Relaxed structures: In0.25Ga0.75As/InP on In0.25Ga0.75As(001)

Each layer is strained to the substrate's lattice, and an alloy is one quasirandom cell.

A superlattice of the two layers (As24Ga17In31P24), relaxed in r2SCAN:
96
Lattice="8.1459 0 0 0 8.1459 0 0 0 35.355" pbc="T T T"
Ga 4.121 0.001 0.712
In 8.102 0.002 0.702
Ga 4.111 4.071 0.709
Ga 8.103 4.072 0.695
As 2.03 4.071 2.005
As 2.132 0.003 2.089
As 6.109 4.064 2.183
As 6.021 0.01 2.267
In 2.048 2.06 3.636
In 2.048 6.087 3.628
Ga 6.09 6.094 3.609
Ga 6.089 2.054 3.651
As 8.053 2.036 5.129
As 4.18 6.097 5.116
As 8.034 6.108 5.09
As 4.159 2.047 5.155
Ga 4.121 4.09 6.503
Ga 8.09 4.091 6.497
Ga 4.123 8.126 6.507
Ga 8.092 8.126 6.5
As 2.044 4.16 7.804
As 2.034 8.054 7.828
As 6.094 4.073 7.939
As 6.109 0 7.963
In 2.057 2.048 9.326
Ga 6.094 2.052 9.332
Ga 2.056 6.091 9.307
Ga 6.097 6.094 9.326
As 8.139 6.023 10.671
As 4.183 2.032 10.842
As 8.041 2.128 10.763
As 4.091 6.109 10.751
Ga 4.122 4.092 12.188
Ga 8.089 4.099 12.183
Ga 4.136 8.123 12.198
In 8.093 8.123 12.201
As 2.031 4.078 13.467
As 2.14 8.143 13.563
As 6.104 4.097 13.68
As 6.018 8.127 13.774
In 2.052 2.065 15.102
Ga 6.086 2.059 15.115
In 2.052 6.083 15.112
Ga 6.086 6.09 15.147
As 8.05 2.041 16.567
As 4.163 2.061 16.61
As 4.157 6.087 16.626
As 8.056 6.107 16.582
In 4.102 0.004 18.201
In 8.113 0.004 18.188
In 4.103 4.07 18.243
In 8.112 4.071 18.196
P 2.031 0.003 19.664
P 6.111 0.002 19.734
P 2.023 4.071 19.681
P 6.121 4.072 19.752
In 2.032 2.034 21.191
In 6.112 2.033 21.234
In 2.032 6.114 21.188
In 6.112 6.114 21.232
P 0.011 2.035 22.716
P 4.06 2.036 22.71
P 0.012 6.112 22.714
P 4.06 6.111 22.708
In 0.005 0 24.214
In 4.067 0 24.212
In 0.005 4.074 24.214
In 4.068 4.074 24.212
P 2.036 0 25.715
P 6.11 0 25.709
P 2.036 4.073 25.719
P 6.11 4.073 25.713
In 2.034 2.033 27.215
In 6.113 2.033 27.216
In 2.034 6.113 27.215
In 6.113 6.113 27.216
P 0.004 2.032 28.725
P 4.07 2.025 28.71
P 0.004 6.114 28.724
P 4.07 6.121 28.709
In 0.01 0 30.237
In 4.066 0 30.229
In 0.011 4.074 30.222
In 4.066 4.073 30.186
P 6.108 0 31.725
P 2.06 4.073 31.717
P 6.091 4.072 31.679
P 2.041 0 31.761
In 2.064 2.057 33.248
In 6.089 2.057 33.197
In 2.064 6.089 33.248
In 6.089 6.088 33.195
P 8.123 2.139 34.685
P 8.122 6.006 34.688
P 4.105 2.037 34.776
P 4.107 6.109 34.781
